Relaxed structures from a DFT study of these cases:
- a Ga vacancy near the interface of amorphous Al2O3 on amorphous InGa3Zn2O8
- a Ga vacancy with added 2 H near the interface of amorphous Al2O3 on amorphous InGa3Zn2O8

They can include metastable forms and reference structures, such as a clean host or a free molecule. Learned potentials proposed many of the starting structures, and made any amorphous part.

A periodic cell (Al52Ga29H2In10O158Zn20, charge +1), relaxed in r2SCAN:
271
Lattice="11 0 0 0 11 0 0 0 25.3497" pbc="T T T"
Ga 8.377 3.852 0.18
O 7.858 9.37 0.244
O 0.308 9.888 0.273
In 2.552 3.906 0.432
Zn 7.543 0.341 0.689
Zn 3.628 0.637 0.689
O 5.633 7.184 0.746
Ga 9.602 9.084 0.892
Ga 5.574 5.242 1.019
O 8.956 5.414 1.102
Ga 3.48 7.338 1.051
O 5.818 3.201 1.233
O 3.712 5.459 1.188
In 10.976 6.178 1.187
O 1.533 7.702 1.204
O 9.047 2.734 1.516
Zn 10.991 2.856 1.622
O 0.417 0.974 1.742
O 3.028 2.276 1.677
O 3.342 10.039 1.735
Zn 1.48 9.666 1.885
O 9.011 10.535 2.115
O 6.301 0.371 2.208
O 0.776 4.473 2.287
O 9.865 7.777 2.285
Ga 6.043 2.114 2.658
Zn 8.281 6.35 2.674
O 6.012 5.511 2.887
O 3.965 7.767 2.872
Ga 10.327 0.359 3.107
Zn 8.811 3.524 3.193
O 7.306 7.91 3.233
In 7.316 9.956 3.4
Ga 2.837 1.989 3.454
Ga 5.643 7.275 3.548
Ga 3.89 9.783 3.471
O 0.408 9.82 3.586
O 4.654 2.561 3.917
O 0.96 6.753 3.925
Ga 10.694 8.074 3.916
O 7.299 2.48 3.976
Zn 4.75 4.589 3.961
Ga 1.206 4.845 4.032
O 2.952 0.317 4.123
O 8.872 5.144 4.139
O 9.962 1.807 4.234
O 5.478 9.622 4.38
O 1.69 2.901 4.537
Zn 2.808 7.123 4.453
O 3.046 5.172 4.63
O 8.628 10.629 4.912
O 3.038 8.897 5.14
Zn 1.668 10.308 5.09
Ga 8.265 1.443 5.219
O 5.171 7.123 5.383
Ga 5.475 2.412 5.622
O 9.98 8.004 5.588
Zn 10.799 2.777 5.738
O 5.97 4.237 5.738
O 0.411 4.679 5.756
In 7.987 4.765 5.953
O 6.626 1.097 6.149
Ga 4.763 8.875 6.075
In 2.376 3.886 6.434
O 8.806 2.78 6.503
Zn 10.654 6.323 6.517
In 8.916 9.445 6.622
O 0.625 10.436 6.649
O 3.998 2.481 6.744
Zn 4.942 5.702 6.68
O 6.899 9.046 7.077
O 4.563 10.475 7.072
O 0.982 2.449 7.374
O 9.001 5.782 7.376
O 1.154 7.2 7.387
Ga 6.364 10.83 7.621
Zn 1.696 0.65 7.663
O 3.389 5.136 7.658
Ga 0.774 8.914 7.702
O 8.502 0.136 8.044
O 4.23 8.105 7.997
O 6.057 5.892 8.235
Zn 2.785 6.791 8.319
Ga 4.417 2.063 8.467
In 8.075 2.263 8.496
O 10.034 9.003 8.453
O 6.106 1.419 8.725
In 6.267 7.885 8.822
Ga 3.904 9.858 8.788
O 3.175 0.794 8.94
O 1.994 9.491 8.942
Ga 0.388 2.651 9.14
Zn 8.891 5.178 9.204
O 5.781 9.944 9.445
O 9.734 3.258 9.467
O 0.182 0.79 9.575
O 7.355 3.927 9.565
Ga 5.754 4.753 9.614
Ga 9.525 10.878 9.672
O 4.446 3.397 9.792
O 1.578 3.873 9.85
Ga 9.613 7.948 9.93
O 7.913 7.29 9.977
O 10.355 6.298 10.118
H 1.546 7.619 10.305
Zn 1.833 10.875 10.343
O 8.253 1.064 10.502
O 2.216 6.94 10.487
Zn 6.331 0.451 10.608
O 5.093 7.195 10.607
Ga 2.957 3.127 10.834
O 9.774 9.508 10.973
O 3.454 9.717 11.057
O 5.593 5.921 11.181
In 0.716 5.279 11.258
O 2.265 1.525 11.412
Ga 3.558 7.951 11.478
In 9.089 2.665 11.637
Zn 7.83 6.431 11.743
O 5.223 1.194 12.02
O 10.949 3.467 12.115
O 8.362 4.677 12.151
O 3.047 4.217 12.333
Zn 3.656 0.15 12.438
Ga 0.959 1.47 12.79
Ga 9.89 9.16 12.838
O 10.18 1.021 12.853
O 8.345 7.95 12.897
Zn 4.576 5.314 13.036
O 0.477 8.33 13.019
H 2.612 3.716 13.073
O 3.859 7.221 13.06
Ga 6.026 2.16 13.345
O 0.602 5.634 13.306
O 1.956 10.973 13.386
O 7.9 2.279 13.502
O 5.981 4.005 13.466
Al 7.858 4.203 13.777
O 6.573 10.259 13.84
Al 0.13 4.049 13.918
O 1.403 2.76 13.984
Ga 7.183 8.606 14.132
Al 0.669 7.114 14.244
O 9.58 10.015 14.474
Ga 9.402 0.96 14.609
O 9.493 4.022 14.613
O 7.519 5.699 14.766
Al 3.785 7.524 14.831
O 5.46 1.582 15.053
O 4.249 5.732 15.076
O 5.804 7.667 15.062
O 3.4 9.321 15.056
Al 2.022 10.471 15.054
O 2.109 6.839 15.202
Al 6.399 0.087 15.353
O 10.316 7.301 15.41
O 3.201 3.476 15.624
Al 5.913 5.808 15.637
Al 1.578 2.546 15.794
O 0.782 4.3 15.798
Al 2.573 5.157 15.797
Al 8.764 6.51 15.787
O 8.026 0.511 15.908
O 10.554 1.913 15.851
O 8.153 8.296 15.927
O 2.331 0.94 15.985
Al 9.998 9.032 15.968
O 0.712 9.69 15.988
Al 4.731 2.837 16.157
Al 9.87 3.581 16.382
O 5.886 4.165 16.472
O 5.748 9.903 16.49
Al 4.089 9.441 16.695
Al 6.492 8.25 16.791
O 8.178 2.907 17.015
O 9.034 5.2 16.952
O 4.178 7.728 17.026
O 6.767 6.426 17.172
Al 7.379 4.426 17.401
Al 8.053 1.257 17.517
O 4.407 1.974 17.635
O 2.63 5.372 17.556
O 2.959 10.238 17.65
O 1.635 2.583 17.748
Al 1.216 9.675 17.721
Al 2.78 1.064 17.888
O 10.233 9.154 18.015
Al 2.956 7.025 18.124
O 10.437 3.504 18.189
O 1.486 8.011 18.193
O 6.624 0.643 18.335
Al 1.303 4.37 18.329
O 9.464 0.849 18.487
Al 0.03 1.834 18.527
O 6.947 8.588 18.461
O 0.977 0.232 18.566
O 0.226 5.762 18.574
Al 9.572 5.092 18.939
Al 7.352 6.875 18.945
Al 10.863 7.464 18.929
O 9.101 6.915 19.048
O 7.603 4.836 19.103
Al 5.225 1.598 19.197
Al 9.558 10.273 19.327
Al 6.474 10.105 19.409
O 3.491 0.978 19.652
O 4.824 9.387 19.652
O 3.55 6.833 19.755
O 2.007 4.263 20.041
O 6.059 2.95 20.115
O 6.052 6.482 20.09
O 0.586 1.917 20.238
O 8.071 10.114 20.226
Al 1.095 0.168 20.464
Al 6.236 4.738 20.534
O 5.805 0.501 20.621
Al 5.001 7.869 20.643
O 2.221 9.769 20.587
O 9.884 4.731 20.658
O 0.292 7.527 20.652
O 10.556 10.321 20.749
Al 3.89 10.52 20.668
Al 3.044 5.524 20.804
Al 1.429 3.051 21.225
O 4.466 4.63 21.388
Al 6.663 1.855 21.472
Al 0.144 5.851 21.521
Al 1.838 8.171 21.521
O 6.357 8.622 21.6
O 8.349 2.357 21.948
O 1.897 6.27 21.909
O 3.692 8.2 21.893
Al 7.721 9.594 21.892
O 7.285 4.897 22.034
Al 8.973 4.228 22.126
O 2.791 2.46 22.249
O 1.11 0.417 22.268
O 0.528 4.003 22.365
O 4.026 10.947 22.482
Al 10.737 10.18 22.579
Al 4.226 3.416 22.664
O 9.208 9.063 22.712
O 5.718 2.482 22.841
O 9.876 6.04 22.756
O 7.213 0.11 22.857
Al 2.587 0.831 23.041
O 0.933 8.837 23.032
Al 8.551 1.377 23.445
O 5.097 6.396 23.441
Al 6.666 5.765 23.461
Al 9.334 7.476 23.536
Al 4.297 7.91 23.496
Al 5.483 10.811 23.528
O 10.046 0.477 23.871
O 9.358 3.743 23.907
Al 0.126 3.955 24.041
O 7.671 7.116 24.049
O 5.467 9.149 24.15
O 4.117 3.491 24.428
O 2.195 0.528 24.698
O 2.986 8.009 24.668
O 7.593 1.94 24.845
Al 5.77 2.621 24.772
O 6.699 4.571 24.834
Al 1.168 8.384 24.776
O 5.209 0.872 24.917
O 0.614 2.581 25.045
O 0.999 5.155 24.977
O 10.364 7.703 24.97
Al 6.654 8.192 25.067
Al 0.48 0.736 25.21

A periodic cell (Al52Ga29H2In10O158Zn20, charge +1), relaxed in r2SCAN:
271
Lattice="11 0 0 0 11 0 0 0 25.3497" pbc="T T T"
Ga 8.379 3.848 0.187
O 7.856 9.35 0.257
O 0.314 9.88 0.287
In 2.56 3.898 0.422
Zn 7.511 0.313 0.672
Zn 3.632 0.63 0.687
O 5.639 7.176 0.776
Ga 9.604 9.073 0.902
Ga 5.579 5.235 1.016
O 8.949 5.411 1.12
Ga 3.48 7.329 1.07
O 5.825 3.194 1.233
O 3.715 5.447 1.211
In 10.973 6.167 1.185
O 1.534 7.691 1.218
O 9.039 2.736 1.537
Zn 10.988 2.865 1.627
O 0.415 0.979 1.743
O 3.034 2.274 1.677
O 3.345 10.051 1.763
Zn 1.488 9.651 1.893
O 9.007 10.519 2.126
O 6.298 0.362 2.211
O 0.771 4.483 2.308
O 9.868 7.764 2.301
Ga 6.038 2.103 2.652
Zn 8.287 6.353 2.692
O 6.01 5.5 2.896
O 3.964 7.777 2.896
Ga 10.327 0.353 3.095
Zn 8.784 3.523 3.209
O 7.3 7.907 3.27
In 7.314 9.954 3.411
Ga 2.835 1.997 3.454
Ga 3.894 9.804 3.499
Ga 5.638 7.258 3.55
O 0.407 9.814 3.592
O 4.656 2.572 3.911
Zn 4.727 4.591 3.948
Ga 10.708 8.063 3.926
O 7.27 2.455 4.012
Ga 1.232 4.86 4.048
O 0.996 6.765 3.953
O 2.937 0.335 4.143
O 9.952 1.796 4.229
O 8.873 5.137 4.159
O 5.48 9.689 4.423
O 1.702 2.93 4.532
Zn 2.83 7.151 4.514
O 3.066 5.188 4.702
O 8.614 10.625 4.934
Zn 1.654 10.323 5.099
Ga 8.281 1.438 5.247
O 3.051 8.937 5.182
O 5.153 7.157 5.391
Ga 5.54 2.449 5.588
O 9.979 7.968 5.594
Zn 10.828 2.776 5.684
O 6.002 4.271 5.739
O 0.437 4.682 5.779
In 8.02 4.782 5.992
Ga 4.785 8.921 6.106
O 6.658 1.149 6.237
O 8.83 2.785 6.514
In 2.379 3.902 6.488
Zn 10.671 6.31 6.548
In 8.941 9.431 6.622
O 0.553 10.375 6.626
O 4.035 2.52 6.707
Zn 4.947 5.716 6.659
O 6.908 9.049 7.078
O 4.602 10.523 7.147
O 0.96 2.406 7.314
O 9.039 5.76 7.436
O 1.223 7.17 7.355
Zn 1.565 0.589 7.706
Ga 0.775 8.864 7.685
Ga 6.419 10.826 7.681
O 3.479 5.082 7.758
O 4.247 8.14 8.018
O 8.488 0.12 8.062
O 6.087 5.949 8.197
Zn 2.835 6.77 8.346
Ga 4.399 1.919 8.356
In 8.04 2.267 8.485
O 10.042 8.963 8.454
O 6.088 1.421 8.799
In 6.314 7.921 8.839
Ga 3.904 9.864 8.84
O 3.108 0.793 8.926
O 1.957 9.514 8.933
Ga 0.325 2.666 9.058
Zn 8.93 5.175 9.282
O 0.159 0.796 9.529
O 9.677 3.237 9.468
O 5.839 9.953 9.492
O 7.305 3.924 9.574
Ga 5.78 4.855 9.59
O 1.518 3.892 9.664
Ga 9.518 10.858 9.681
O 4.498 3.248 9.935
O 7.962 7.265 9.971
Ga 9.67 7.927 9.959
H 1.63 7.813 10.149
O 10.418 6.286 10.174
Zn 1.794 10.9 10.346
O 2.24 7.098 10.395
O 8.272 1.042 10.522
H 4.992 2.663 10.581
O 5.137 7.278 10.62
Zn 6.394 0.417 10.699
Ga 2.748 3.227 10.834
O 9.836 9.506 10.983
O 3.497 9.811 10.991
O 5.566 5.964 11.153
In 0.854 5.36 11.336
O 2.237 1.563 11.399
Ga 3.566 8.034 11.438
In 9.126 2.66 11.643
Zn 7.885 6.483 11.779
O 5.184 1.447 11.921
O 2.818 4.619 11.947
O 0.03 3.425 12.085
O 8.432 4.729 12.106
Zn 3.643 0.286 12.382
Ga 0.933 1.504 12.788
O 10.138 1.042 12.944
Zn 4.262 5.353 12.915
O 8.332 8.016 12.878
Ga 9.888 9.159 12.872
O 3.738 7.302 13.023
O 0.456 8.322 13.109
Ga 5.927 2.387 13.349
O 7.747 2.45 13.315
O 1.964 10.981 13.346
O 0.455 5.643 13.379
O 5.861 4.272 13.588
Al 8.015 4.231 13.738
O 6.547 10.263 13.742
Al 0.176 4.006 13.928
O 1.328 2.667 14.081
Ga 7.148 8.609 14.135
Al 0.584 7.097 14.345
O 9.616 10.001 14.529
O 9.544 3.8 14.602
O 7.655 5.675 14.727
Ga 9.561 0.891 14.75
Al 3.732 7.505 14.796
O 5.785 7.536 14.94
O 5.441 1.617 14.99
O 4.138 5.717 15
Al 2.012 10.456 15.02
O 3.37 9.292 15.054
Al 5.892 5.54 15.168
Al 6.404 0.106 15.256
O 2.06 6.843 15.253
O 10.248 7.295 15.532
O 3.196 3.452 15.654
O 8.015 0.574 15.847
Al 1.605 2.507 15.842
O 0.787 4.274 15.846
Al 2.545 5.135 15.801
O 8.067 8.357 15.893
O 2.371 0.894 15.994
O 10.606 1.831 16.05
Al 8.638 6.563 15.961
Al 9.989 9.019 16.026
O 0.72 9.688 15.995
Al 4.722 2.823 16.169
Al 9.894 3.554 16.415
O 5.892 4.164 16.382
O 5.749 9.883 16.366
Al 6.357 8.137 16.741
Al 4.097 9.463 16.657
O 9.093 5.146 16.946
O 8.164 2.909 17.042
O 4.288 7.749 17.04
O 6.956 6.398 17.104
Al 7.371 4.466 17.35
Al 8.042 1.251 17.503
O 4.438 1.953 17.642
O 2.661 5.363 17.562
Al 1.254 9.656 17.715
O 3.001 10.212 17.686
O 1.675 2.553 17.769
Al 2.808 1.038 17.907
O 10.243 9.134 18.012
Al 3.014 7.016 18.111
O 10.463 3.478 18.215
O 1.525 7.989 18.175
O 6.619 0.6 18.306
Al 1.326 4.346 18.331
O 6.887 8.554 18.399
O 9.442 0.809 18.486
Al 0.031 1.792 18.484
O 0.988 0.2 18.566
O 0.253 5.736 18.596
Al 9.582 5.064 18.916
Al 7.374 6.873 18.909
Al 10.893 7.44 18.908
O 9.124 6.905 19
O 7.601 4.827 19.079
Al 5.251 1.577 19.205
Al 9.551 10.239 19.328
Al 6.479 10.072 19.361
O 3.522 0.96 19.662
O 4.846 9.369 19.697
O 3.572 6.819 19.755
O 2.027 4.234 20.042
O 6.072 2.943 20.112
O 6.077 6.48 20.069
O 0.588 1.891 20.22
O 8.058 10.014 20.206
Al 1.083 0.151 20.464
Al 6.267 4.736 20.51
O 5.853 0.493 20.619
O 0.294 7.533 20.638
O 2.221 9.757 20.595
O 9.87 4.738 20.651
Al 5.018 7.844 20.663
Al 3.89 10.5 20.677
Al 3.051 5.506 20.795
O 10.541 10.314 20.756
Al 1.421 3.027 21.215
O 4.482 4.63 21.391
Al 6.675 1.86 21.468
Al 0.134 5.852 21.494
Al 1.839 8.156 21.521
O 6.35 8.559 21.678
O 1.888 6.249 21.889
O 3.688 8.172 21.904
Al 7.712 9.555 21.894
O 8.359 2.342 21.963
O 7.294 4.887 22.031
Al 8.988 4.219 22.13
O 2.791 2.451 22.249
O 1.11 0.402 22.27
O 0.503 3.968 22.354
O 4.034 10.937 22.484
Al 10.736 10.163 22.582
Al 4.231 3.406 22.655
O 9.209 9.046 22.718
O 5.724 2.469 22.841
O 9.893 6.038 22.754
O 7.224 0.075 22.871
Al 2.589 0.822 23.038
O 0.935 8.82 23.038
Al 8.548 1.342 23.447
Al 6.67 5.754 23.457
O 5.101 6.385 23.485
Al 9.338 7.463 23.543
Al 4.301 7.9 23.507
Al 5.49 10.794 23.531
O 10.051 0.459 23.881
O 9.359 3.761 23.923
Al 0.128 3.95 24.037
O 7.679 7.095 24.065
O 5.457 9.142 24.181
O 4.124 3.482 24.424
O 2.198 0.523 24.699
O 2.989 7.999 24.684
O 7.602 1.925 24.848
Al 5.78 2.614 24.766
O 6.702 4.557 24.834
Al 1.171 8.375 24.783
O 5.221 0.861 24.921
O 1.006 5.147 24.977
O 10.365 7.694 24.982
O 0.611 2.578 25.052
Al 6.652 8.172 25.073
Al 0.482 0.731 25.212

A periodic cell (Al52Ga29H2In10O158Zn20, charge +1), relaxed in r2SCAN:
271
Lattice="11 0 0 0 11 0 0 0 25.3497" pbc="T T T"
Ga 8.409 3.82 0.174
O 7.872 9.343 0.267
O 0.326 9.867 0.285
In 2.592 3.895 0.409
Zn 7.537 0.311 0.682
Zn 3.648 0.656 0.703
O 5.708 7.159 0.849
Ga 9.619 9.058 0.911
Ga 5.606 5.22 1.025
O 8.951 5.377 1.143
Ga 3.444 7.308 1.09
O 5.845 3.201 1.247
O 3.735 5.441 1.223
In 10.978 6.141 1.206
O 1.525 7.68 1.23
O 9.124 2.702 1.493
Zn 0.082 2.86 1.635
O 0.459 0.962 1.73
O 3.051 2.304 1.707
O 3.352 10.105 1.81
Zn 1.508 9.653 1.891
O 9.029 10.499 2.138
O 6.354 0.413 2.236
O 9.888 7.741 2.316
O 0.772 4.497 2.387
Ga 6.092 2.149 2.692
Zn 8.306 6.381 2.69
O 6.002 5.481 2.925
O 3.932 7.79 2.888
Ga 10.365 0.338 3.074
Zn 8.891 3.541 3.134
O 7.299 7.925 3.266
Ga 5.627 7.272 3.44
In 7.317 9.969 3.428
Ga 2.852 2.042 3.487
Ga 3.875 9.873 3.549
O 0.42 9.788 3.587
Ga 10.734 8.037 3.944
O 7.36 2.54 4.008
O 4.694 2.589 3.958
Zn 4.713 4.61 3.994
O 1.051 6.758 4.003
Ga 1.256 4.872 4.146
O 8.993 5.146 4.11
O 2.889 0.391 4.19
O 10.02 1.77 4.218
O 5.476 9.806 4.444
O 1.747 3 4.572
Zn 2.863 7.198 4.584
O 3.127 5.22 4.929
O 8.588 10.641 4.965
Zn 1.608 10.361 5.128
Ga 8.325 1.462 5.222
O 3.05 9.01 5.193
O 5.138 7.264 5.297
O 9.944 7.919 5.582
Ga 5.516 2.504 5.666
Zn 10.943 2.717 5.674
O 6.032 4.314 5.777
O 0.477 4.679 5.908
In 8.101 4.665 5.871
Ga 4.802 8.998 6.121
O 6.709 1.266 6.294
O 8.931 2.764 6.492
Zn 4.97 5.856 6.523
Zn 10.608 6.305 6.604
In 8.974 9.449 6.642
O 0.416 10.288 6.587
In 2.404 3.992 6.703
O 4.033 2.618 6.795
O 6.909 9.117 7.127
O 4.617 10.625 7.151
O 0.983 2.37 7.346
O 1.314 7.053 7.291
O 8.892 5.745 7.433
Ga 0.789 8.74 7.618
Ga 6.427 10.871 7.696
Zn 1.425 0.492 7.765
H 7.237 6.061 7.84
O 3.839 5.16 7.998
O 6.273 6.235 7.997
O 4.238 8.205 7.955
O 8.5 0.122 8.128
Ga 4.361 1.843 8.391
In 7.968 2.303 8.422
O 10.063 8.756 8.358
Zn 2.827 6.839 8.562
O 6.075 1.419 8.829
O 1.915 9.61 8.751
Ga 3.838 9.914 8.814
O 3.051 0.776 8.951
In 6.261 8.095 8.997
Ga 0.255 2.684 9.062
O 7.058 4.058 9.139
Ga 5.409 4.869 9.187
Zn 8.822 5.126 9.33
O 0.098 0.821 9.549
O 9.576 3.238 9.461
O 1.506 3.903 9.58
O 5.73 10.035 9.561
Ga 9.446 10.947 9.778
O 4.376 3.163 9.921
Ga 9.658 7.941 9.938
O 7.902 7.382 10.037
O 10.16 6.233 10.38
O 2.056 6.99 10.355
O 4.879 7.23 10.429
Zn 1.7 10.819 10.353
O 8.202 1.091 10.589
H 4.915 2.659 10.586
Zn 6.343 0.462 10.757
Ga 2.653 3.191 10.841
O 5.205 5.843 10.802
O 9.868 9.537 10.952
O 3.33 9.76 10.957
In 0.902 5.465 11.303
Ga 3.261 7.945 11.343
O 2.161 1.514 11.377
In 9.14 2.631 11.71
Zn 8.279 6.47 11.798
O 5.117 1.429 11.961
O 0.035 3.438 12.038
O 2.747 4.508 12.035
O 8.318 4.635 12.054
Zn 3.591 0.226 12.336
Ga 0.931 1.474 12.801
Zn 4.283 5.363 12.75
O 10.13 1.017 12.942
O 3.745 7.298 12.927
O 8.426 8.028 12.9
Ga 9.939 9.209 12.875
O 0.494 8.352 13.116
O 0.38 5.669 13.346
Ga 5.885 2.379 13.362
O 7.713 2.414 13.355
O 1.946 10.961 13.363
O 5.846 4.273 13.561
Al 7.97 4.203 13.731
O 6.583 10.251 13.732
Al 0.172 4.015 13.875
O 1.298 2.66 14.074
Ga 7.165 8.587 14.116
Al 0.568 7.101 14.333
O 9.645 10.014 14.546
O 9.538 3.789 14.561
O 7.651 5.666 14.708
Al 3.716 7.488 14.688
Ga 9.553 0.894 14.765
O 4.122 5.718 14.944
O 5.784 7.522 14.907
O 5.436 1.605 15.007
O 3.369 9.261 15.041
Al 2.015 10.44 15.031
Al 5.867 5.524 15.096
Al 6.412 0.094 15.245
O 2.055 6.839 15.21
O 10.247 7.296 15.533
O 3.194 3.447 15.646
Al 1.603 2.509 15.831
O 0.784 4.276 15.83
Al 2.553 5.137 15.771
O 8.016 0.563 15.857
Al 8.632 6.56 15.948
O 8.064 8.352 15.878
O 2.368 0.891 15.992
O 10.603 1.833 16.05
Al 9.996 9.015 16.034
O 0.731 9.673 16.01
Al 4.722 2.827 16.169
Al 9.905 3.561 16.391
O 5.889 4.179 16.355
O 5.751 9.873 16.351
Al 4.105 9.433 16.639
Al 6.35 8.123 16.736
O 9.104 5.144 16.928
O 8.161 2.913 17.025
O 6.985 6.402 17.11
O 4.341 7.745 17.085
Al 7.373 4.478 17.328
Al 8.048 1.258 17.502
O 2.671 5.367 17.54
O 4.441 1.966 17.648
Al 1.272 9.645 17.722
O 3.019 10.204 17.67
O 1.678 2.55 17.764
Al 2.817 1.032 17.896
O 10.254 9.124 18.024
Al 3.045 7.008 18.112
O 10.464 3.473 18.206
O 1.548 7.979 18.182
O 6.625 0.604 18.31
Al 1.345 4.344 18.318
O 6.911 8.562 18.39
O 9.448 0.804 18.489
Al 0.039 1.79 18.481
O 1.004 0.193 18.567
O 0.267 5.726 18.603
Al 9.593 5.05 18.911
Al 7.395 6.88 18.9
Al 10.909 7.431 18.909
O 9.142 6.893 19.011
O 7.612 4.815 19.069
Al 5.257 1.578 19.204
Al 6.494 10.072 19.348
Al 9.558 10.233 19.333
O 3.532 0.951 19.659
O 4.874 9.362 19.72
O 3.591 6.81 19.762
O 2.054 4.225 20.034
O 6.074 2.945 20.117
O 6.101 6.482 20.068
O 0.603 1.885 20.22
O 8.063 10.005 20.218
Al 1.102 0.143 20.463
Al 6.291 4.737 20.5
O 5.86 0.495 20.624
O 0.311 7.527 20.641
O 2.246 9.75 20.605
O 9.884 4.723 20.652
Al 5.036 7.835 20.675
Al 3.915 10.502 20.682
Al 3.066 5.499 20.798
O 10.556 10.309 20.758
Al 1.447 3.02 21.207
O 4.502 4.64 21.41
Al 6.682 1.861 21.465
Al 0.149 5.844 21.489
Al 1.858 8.144 21.523
O 6.36 8.53 21.721
O 1.901 6.239 21.892
O 3.705 8.146 21.923
Al 7.72 9.538 21.904
O 8.367 2.33 21.965
O 7.307 4.885 22.032
Al 8.999 4.21 22.128
O 2.815 2.439 22.247
O 1.129 0.39 22.275
O 0.54 3.966 22.354
O 4.056 10.922 22.497
Al 10.752 10.151 22.58
Al 4.252 3.398 22.654
O 9.224 9.036 22.722
O 5.742 2.461 22.847
O 9.912 6.029 22.755
O 7.237 0.054 22.889
Al 2.61 0.81 23.04
O 0.948 8.806 23.044
Al 8.559 1.323 23.444
Al 6.687 5.744 23.466
Al 9.355 7.452 23.545
Al 4.314 7.894 23.528
O 5.12 6.381 23.562
Al 5.506 10.779 23.553
O 10.068 0.453 23.88
O 9.388 3.751 23.913
Al 0.155 3.942 24.032
O 7.7 7.08 24.078
O 5.465 9.13 24.221
O 4.148 3.475 24.426
O 2.225 0.514 24.705
O 2.997 7.99 24.707
O 7.622 1.919 24.85
Al 5.806 2.611 24.769
O 6.727 4.533 24.831
Al 1.172 8.361 24.788
O 5.242 0.86 24.938
O 0.653 2.572 25.045
O 1.018 5.133 25.001
O 10.373 7.675 24.994
Al 6.672 8.152 25.092
Al 0.503 0.721 25.202
